Relaxed structures from a DFT study of these cases:
- an O vacancy with added F near the interface of amorphous HfO2 on amorphous InGaZnO4
- an O vacancy near the interface of amorphous HfO2 on amorphous InGaZnO4

They can include metastable forms and reference structures, such as a clean host or a free molecule. Learned potentials proposed many of the starting structures, and made any amorphous part.

A periodic cell (FGa20Hf40In20O160Zn20, charge -1), relaxed in HSE06:
261
Lattice="11 0 0 0 11 0 0 0 26.3517" pbc="T T T"
O 7.938 1.12 0.057
O 6.068 8.468 0.073
In 1.702 9.377 0.249
O 4.337 5.816 0.33
O 5.198 0.148 0.5
O 3.436 8.363 0.609
Ga 0.835 4.318 0.725
O 10.374 5.603 0.829
In 9.651 2.059 0.955
Zn 5.199 2.056 1.071
O 0.189 7.958 1.131
O 7.233 5.456 1.534
Zn 6.952 7.495 1.542
O 7.692 9.826 1.505
In 4.847 9.62 1.827
O 0.707 10.308 1.837
In 9.7 9.467 1.888
In 1.899 1.034 2.003
O 0.712 2.785 1.962
O 1.821 5.355 1.966
Zn 7.263 0.612 2.14
In 3.597 6.692 2.066
Ga 9.011 5.503 2.186
O 3.646 2.166 2.321
O 8.736 7.426 2.335
O 6.595 2.475 2.466
Ga 0.655 6.761 2.485
O 9.277 3.684 2.601
O 9.205 0.933 2.724
Zn 6.151 4.31 2.665
O 5.338 7.796 2.722
O 3.186 10.432 2.833
Zn 3.102 3.881 2.963
O 2.005 7.828 3.083
O 4.577 5.171 3.22
O 5.857 10.828 3.436
O 10.465 5.91 3.624
Ga 1.619 9.591 3.602
Zn 4.223 0.893 3.827
Zn 8.173 2.538 3.803
In 0.145 3.826 3.8
O 10.251 9.206 3.926
O 1.155 0.467 4.105
O 7.615 5.751 4.461
In 9.018 7.516 4.528
In 10.134 0.296 4.605
O 2.043 4.035 4.566
In 5.713 6.917 4.598
Ga 6.754 10.22 4.93
F 4.994 3.379 5.022
O 7.138 8.453 4.979
O 3.628 6.744 5.064
O 10.418 2.538 5.217
O 8.184 0.349 5.283
O 3.541 1.339 5.538
O 7.524 2.894 5.549
O 1.962 9.296 5.468
In 3.599 4.784 5.709
Ga 7.273 4.647 5.937
In 1.847 0.445 6.183
Ga 2.967 7.957 6.229
O 5.687 5.557 6.334
O 5.885 0.028 6.358
Zn 5.064 1.97 6.412
O 9.849 7.443 6.46
O 10.865 10.662 6.538
O 4.667 8.443 6.829
Zn 0.322 8.716 6.779
Ga 7.712 1.227 6.894
Ga 10.648 3.023 6.969
O 0.038 4.746 7.457
O 8.244 4.96 7.522
O 1.749 7.39 7.474
Ga 4.789 10.116 7.529
Ga 9.716 6.066 7.628
O 0.92 1.841 7.71
O 3.212 4.445 7.692
Zn 5.585 6.942 7.699
O 6.329 2.233 7.81
O 9.163 2.231 7.787
O 3.038 10.631 7.785
O 8.292 10.782 8.116
Zn 1.683 5.587 8.191
In 10.266 0.38 8.457
O 7.159 7.359 8.718
O 0.522 9.549 8.883
In 7.755 3.464 8.96
O 5.624 10.393 9.125
Zn 2.011 2.218 9.213
In 7.499 9.283 9.244
Ga 4.183 4.528 9.337
O 4.494 6.428 9.266
Ga 2.3 9.96 9.341
O 10.221 6.657 9.362
Zn 5.501 1.372 9.505
O 3.909 2.669 9.618
O 6.072 4.5 10.069
Ga 10.84 8.327 10.085
O 3.586 8.884 10.073
O 2.387 5.397 10.188
O 7.153 1.993 10.34
O 2.163 0.446 10.367
O 10.058 0.935 10.434
In 6.307 6.638 10.537
Ga 3.14 7.13 10.571
O 9.221 9.044 10.593
O 8.962 3.971 10.657
Ga 9.59 5.689 10.816
O 1.339 2.745 10.998
O 1.34 7.904 11.08
O 6.475 8.799 11.117
Ga 4.893 9.854 11.108
O 5.063 0.674 11.388
In 8.292 0.689 11.388
Zn 0.619 0.642 11.571
In 3.394 1.835 11.612
O 8.14 6.445 11.633
Zn 6.772 3.392 11.731
Ga 1.691 4.395 11.688
O 10.971 5.204 11.928
O 4.543 6.74 11.896
O 3.485 3.909 12.2
In 9.839 3.249 12.489
In 8.528 8.468 12.52
O 0.269 9.975 12.578
O 4.205 9.417 12.793
O 7.92 2.187 12.928
Ga 4.462 5.229 12.903
Ga 1.02 8.345 12.953
O 8.088 10.529 13.038
O 10.762 1.591 13.229
O 6.182 4.547 13.199
O 10.355 7.502 13.347
O 2.648 1.041 13.366
O 1.986 6.725 13.449
Zn 5.503 8.262 13.477
O 1.16 3.945 13.619
Zn 7.748 5.833 13.735
O 7.212 7.665 13.856
Zn 10.238 10.736 13.949
O 9.371 4.63 14.006
Hf 0.206 5.758 14.125
Zn 3.265 10.335 14.155
Hf 1.423 2.14 14.476
Hf 7.415 1 14.64
O 4.247 5.54 14.729
O 1.83 8.878 14.744
O 5.652 2.287 15.1
Hf 2.976 7.169 15.258
O 4.706 8.232 15.327
Hf 5.666 4.267 15.41
O 8.951 10.907 15.404
O 0.665 0.341 15.517
O 8.437 2.386 15.722
O 7.336 5.237 15.706
O 6.076 10.858 15.728
O 1.641 5.698 15.82
O 2.876 2.635 15.86
O 10.196 6.041 15.916
O 0.1 2.814 15.95
O 3.342 10.757 16.065
Hf 9.189 4.294 16.198
Hf 4.522 1.279 16.539
Hf 10.002 1.177 16.565
Hf 1.323 9.769 16.712
Hf 5.845 9.057 16.764
O 7.523 8.071 16.924
O 2.409 7.885 17.134
O 10.813 8.287 17.122
O 5.387 4.316 17.347
Hf 0.604 6.441 17.433
Hf 1.771 3.375 17.483
O 10.894 4.368 17.652
O 10.498 10.628 17.804
O 5.11 7.438 17.911
O 5.867 1.506 18.044
O 8.318 4.624 17.963
Hf 6.759 6.125 18.134
Hf 9.05 8.779 18.12
O 9.338 1.983 18.29
O 3.483 2.303 18.266
O 2.261 10.295 18.357
O 2.116 5.173 18.543
O 5.112 9.958 18.502
O 7.968 10.422 18.547
O 1.042 2.023 18.68
Hf 3.56 8.535 19.006
Hf 5.236 3.244 19.158
O 8.147 7.204 19.183
Hf 9.85 3.761 19.29
O 10.608 6.177 19.306
Hf 9.702 0.413 19.635
Hf 6.333 0.282 19.733
Hf 2.576 0.873 19.689
O 5.854 5.323 19.69
O 1.685 7.802 19.682
O 9.994 9.029 19.947
O 6.855 2.547 20.188
O 4.58 1.306 20.371
Hf 1.389 5.792 20.356
O 8.656 4.776 20.506
O 0.557 0.192 20.609
O 4.276 7.627 20.643
O 3.028 9.959 20.606
O 9.759 2.19 20.716
O 0.423 4.069 20.73
O 4.185 3.86 20.787
O 8.126 0.197 20.907
Hf 9.271 6.676 20.884
Hf 0.813 9.15 21.016
O 2.295 2.027 21.394
O 6.014 9.944 21.421
Hf 4.681 5.756 21.578
Hf 7.551 3.599 21.748
O 0.165 7.054 21.722
O 7.951 7.841 21.841
Hf 0.4 2.257 21.876
O 2.558 5.963 21.958
Hf 4.207 9.273 22.242
Hf 4.152 2.368 22.323
O 6.518 5.256 22.265
Hf 7.929 9.784 22.36
O 2.089 8.728 22.582
O 10.097 9.57 22.55
O 4.087 0.277 22.842
O 8.95 5.608 22.818
O 6.208 2.472 22.912
O 8.828 2.854 23.149
O 5.099 7.439 23.059
O 4.163 4.312 23.201
O 0.625 0.83 23.448
Hf 1.54 7 23.415
O 0.458 3.408 23.526
Hf 7.271 6.76 23.544
O 8.548 0.136 23.991
O 7.268 8.812 24.08
O 3.269 2.141 24.295
Hf 9.728 4.419 24.288
Hf 10.434 10.41 24.357
Hf 7.446 1.95 24.503
O 0.112 6.036 24.547
O 3.989 9.327 24.465
O 6.154 0.352 24.603
O 2.961 6.398 24.642
O 5.91 5.919 24.845
Hf 4.154 0.284 24.88
O 0.643 8.649 24.885
Hf 1.219 2.06 25.01
Hf 3.948 4.404 25.167
O 8.522 6.429 25.195
Hf 4.596 7.477 25.263
O 8.169 3.674 25.387
Hf 10.185 7.277 25.83
Hf 7.315 10.051 25.788
O 10.83 0.769 25.903
O 5.456 3.189 25.871
O 10.692 3.308 25.919
O 9.322 9.25 25.862
O 2.215 3.721 25.988
O 2.409 0.42 26.13
Zn 6.799 4.788 26.142

A periodic cell (FGa20Hf40In20O160Zn20, charge -1), relaxed in HSE06:
261
Lattice="11 0 0 0 11 0 0 0 26.3517" pbc="T T T"
O 7.9 1.049 0.043
O 6.071 8.389 0.116
In 1.723 9.318 0.232
O 5.188 0.096 0.445
O 4.391 5.705 0.391
O 3.446 8.277 0.611
Ga 0.869 4.32 0.713
In 9.554 2.144 0.912
O 10.426 5.602 0.943
Zn 5.247 2.027 1.019
O 0.243 7.979 1.113
O 7.668 9.774 1.507
O 7.179 5.461 1.75
Zn 7.017 7.552 1.663
In 4.815 9.586 1.765
In 9.724 9.551 1.88
O 0.773 10.285 1.857
In 1.909 1.022 1.953
O 0.789 2.817 1.973
O 1.901 5.322 1.956
Zn 7.297 0.604 2.051
In 3.654 6.575 2.13
O 3.682 2.124 2.235
O 6.654 2.441 2.337
O 8.85 7.468 2.312
Ga 0.696 6.733 2.415
Ga 8.951 5.503 2.491
O 9.296 0.807 2.619
O 9.279 3.618 2.625
O 5.295 7.792 2.766
O 3.216 10.416 2.848
Zn 2.992 3.778 2.893
Zn 6.167 4.218 2.952
O 2.05 7.799 3.066
O 5.868 10.854 3.353
O 4.476 4.953 3.463
Ga 1.632 9.565 3.58
O 10.624 5.918 3.655
Zn 4.254 0.902 3.764
In 0.149 3.839 3.78
Zn 8.158 2.505 3.87
O 10.357 9.288 3.939
O 1.246 0.596 4.101
O 8.152 5.734 4.358
In 9.142 7.606 4.53
In 10.223 0.39 4.578
O 2.039 3.857 4.599
In 5.497 7.537 4.775
O 7.293 8.658 4.81
Ga 6.891 10.407 4.78
O 6.761 3.338 4.981
O 8.208 0.689 5.2
O 10.236 2.648 5.184
O 3.503 6.746 5.167
O 1.999 9.382 5.445
O 3.818 1.513 5.499
In 3.576 4.753 5.617
Ga 7.304 4.9 5.77
In 2.013 0.591 6.1
O 6.062 6.166 6.086
Zn 5.391 2.363 6.224
Ga 2.858 7.997 6.283
O 6.081 10.959 6.337
O 9.808 7.554 6.527
O 10.944 10.776 6.502
O 4.661 8.507 6.694
Zn 0.267 8.845 6.823
Ga 10.636 3.083 6.932
O 4.913 4.079 7.034
Ga 7.745 0.859 7.065
O 8.208 4.88 7.406
Ga 4.846 10.184 7.437
O 10.883 4.807 7.491
O 0.992 1.94 7.601
F 2.544 4.469 7.604
Ga 9.561 6.125 7.613
O 1.689 7.538 7.583
O 9.22 2.142 7.737
Zn 5.574 6.993 7.714
O 3.092 10.666 7.724
O 6.549 2.062 7.788
O 8.504 10.545 8.105
Zn 1.346 5.798 8.404
In 10.405 0.444 8.458
O 7.18 7.295 8.746
Ga 4.591 4.346 8.847
In 7.859 3.368 8.898
O 0.517 9.603 8.886
O 5.704 10.346 9.036
Zn 2.049 2.351 9.119
O 4.431 6.228 9.098
In 7.523 9.213 9.304
Ga 2.331 9.96 9.282
O 10.194 6.702 9.36
Zn 5.543 1.326 9.457
O 3.972 2.69 9.456
O 6.227 4.449 9.938
O 3.618 8.825 9.964
Ga 10.831 8.389 10.11
O 2.106 5.571 10.206
O 2.156 0.463 10.282
O 7.192 1.918 10.345
O 10.091 0.959 10.432
In 6.308 6.552 10.526
Ga 3.132 7.076 10.481
O 8.99 3.952 10.623
O 9.212 9.073 10.665
Ga 9.583 5.686 10.804
O 1.374 2.781 10.914
O 1.344 8.031 11.079
O 6.434 8.747 11.107
Ga 4.865 9.799 11.085
O 4.983 0.63 11.27
In 8.356 0.643 11.42
In 3.374 1.865 11.518
Zn 0.658 0.631 11.556
Ga 1.672 4.434 11.642
O 8.137 6.433 11.636
Zn 6.827 3.352 11.683
O 4.536 6.685 11.769
O 10.923 5.191 11.954
O 3.46 3.914 12.132
In 9.847 3.25 12.489
In 8.548 8.452 12.585
O 0.261 9.994 12.594
Ga 4.459 5.209 12.839
O 4.187 9.384 12.777
O 7.963 2.169 12.932
Ga 1.024 8.356 12.946
O 6.177 4.517 13.119
O 8.013 10.503 13.06
O 10.806 1.601 13.206
O 2.661 1.053 13.307
O 1.973 6.728 13.44
O 10.361 7.509 13.365
Zn 5.525 8.308 13.506
O 1.182 3.955 13.597
Zn 7.726 5.789 13.707
O 7.199 7.628 13.865
O 9.369 4.617 14.019
Zn 10.327 10.764 14.006
Hf 0.203 5.751 14.129
Zn 3.253 10.348 14.131
Hf 1.46 2.161 14.452
Hf 7.446 0.979 14.652
O 4.253 5.546 14.662
O 1.833 8.878 14.741
O 5.68 2.273 15.082
Hf 2.972 7.158 15.242
O 4.701 8.226 15.333
Hf 5.634 4.251 15.395
O 9.004 10.916 15.407
O 0.701 0.342 15.531
O 8.472 2.37 15.745
O 7.315 5.195 15.672
O 6.106 10.838 15.734
O 2.911 2.654 15.839
O 1.641 5.687 15.819
O 0.142 2.811 15.937
O 10.197 6.031 15.924
O 3.367 10.756 16.044
Hf 9.171 4.293 16.197
Hf 4.534 1.277 16.522
Hf 10.042 1.189 16.599
Hf 1.312 9.738 16.713
Hf 5.833 9.045 16.782
O 7.511 8.059 16.94
O 2.402 7.862 17.128
O 10.809 8.266 17.14
O 5.358 4.274 17.326
Hf 0.602 6.415 17.448
Hf 1.764 3.355 17.471
O 10.873 4.34 17.655
O 10.48 10.606 17.819
O 5.093 7.409 17.913
O 5.848 1.466 18.043
O 8.295 4.627 17.964
Hf 9.043 8.758 18.14
Hf 6.743 6.113 18.162
O 9.335 1.975 18.322
O 3.467 2.279 18.256
O 2.267 10.257 18.342
O 2.096 5.149 18.547
O 5.102 9.915 18.526
O 1.03 1.96 18.619
O 7.959 10.401 18.571
Hf 3.537 8.495 19.013
Hf 5.213 3.207 19.15
O 8.124 7.185 19.204
Hf 9.826 3.77 19.309
O 10.582 6.127 19.324
Hf 9.665 0.401 19.654
Hf 2.554 0.834 19.671
O 5.832 5.282 19.691
O 1.658 7.764 19.682
Hf 6.309 0.244 19.755
O 9.982 8.976 19.963
O 6.832 2.487 20.168
O 4.549 1.263 20.36
Hf 1.375 5.764 20.377
O 8.628 4.756 20.544
O 0.522 0.169 20.605
O 2.988 9.915 20.609
O 0.423 4.021 20.708
O 4.252 7.583 20.654
O 9.695 2.19 20.773
O 4.164 3.82 20.784
O 8.104 0.161 20.933
Hf 9.256 6.661 20.916
Hf 0.791 9.119 21.045
O 2.266 1.994 21.363
O 5.992 9.905 21.438
Hf 4.664 5.707 21.595
Hf 7.522 3.517 21.746
O 0.159 7.014 21.744
Hf 0.383 2.217 21.876
O 7.923 7.813 21.861
O 2.539 5.921 21.984
Hf 4.186 9.213 22.245
Hf 4.115 2.318 22.31
O 6.513 5.192 22.269
Hf 7.908 9.764 22.4
O 2.08 8.671 22.598
O 10.091 9.538 22.556
O 4.04 0.214 22.823
O 6.141 2.412 22.867
O 8.957 5.622 22.862
O 5.1 7.364 23.073
O 4.148 4.276 23.204
O 8.669 2.884 23.285
O 0.602 0.798 23.445
O 0.379 3.37 23.519
Hf 7.256 6.703 23.546
Hf 1.522 6.955 23.464
O 8.521 0.049 24.02
O 7.25 8.728 24.11
O 3.232 2.088 24.261
Hf 9.678 4.396 24.358
Hf 10.403 10.384 24.378
O 3.998 9.263 24.471
O 6.134 0.288 24.556
Hf 7.248 2.022 24.619
O 0.089 5.999 24.608
O 2.967 6.348 24.681
Hf 4.134 0.238 24.854
O 5.909 5.821 24.874
O 0.621 8.595 24.888
Hf 1.197 2.038 25.003
Hf 4.015 4.338 25.17
O 8.492 6.311 25.268
Hf 4.604 7.42 25.291
O 8.208 3.618 25.619
O 5.528 2.991 25.686
Hf 7.3 10.007 25.775
O 10.803 0.772 25.909
O 10.726 3.315 25.928
Hf 10.162 7.228 25.911
O 9.315 9.208 25.894
O 2.25 3.685 25.972
O 2.393 0.365 26.108
Zn 6.977 4.974 26.269
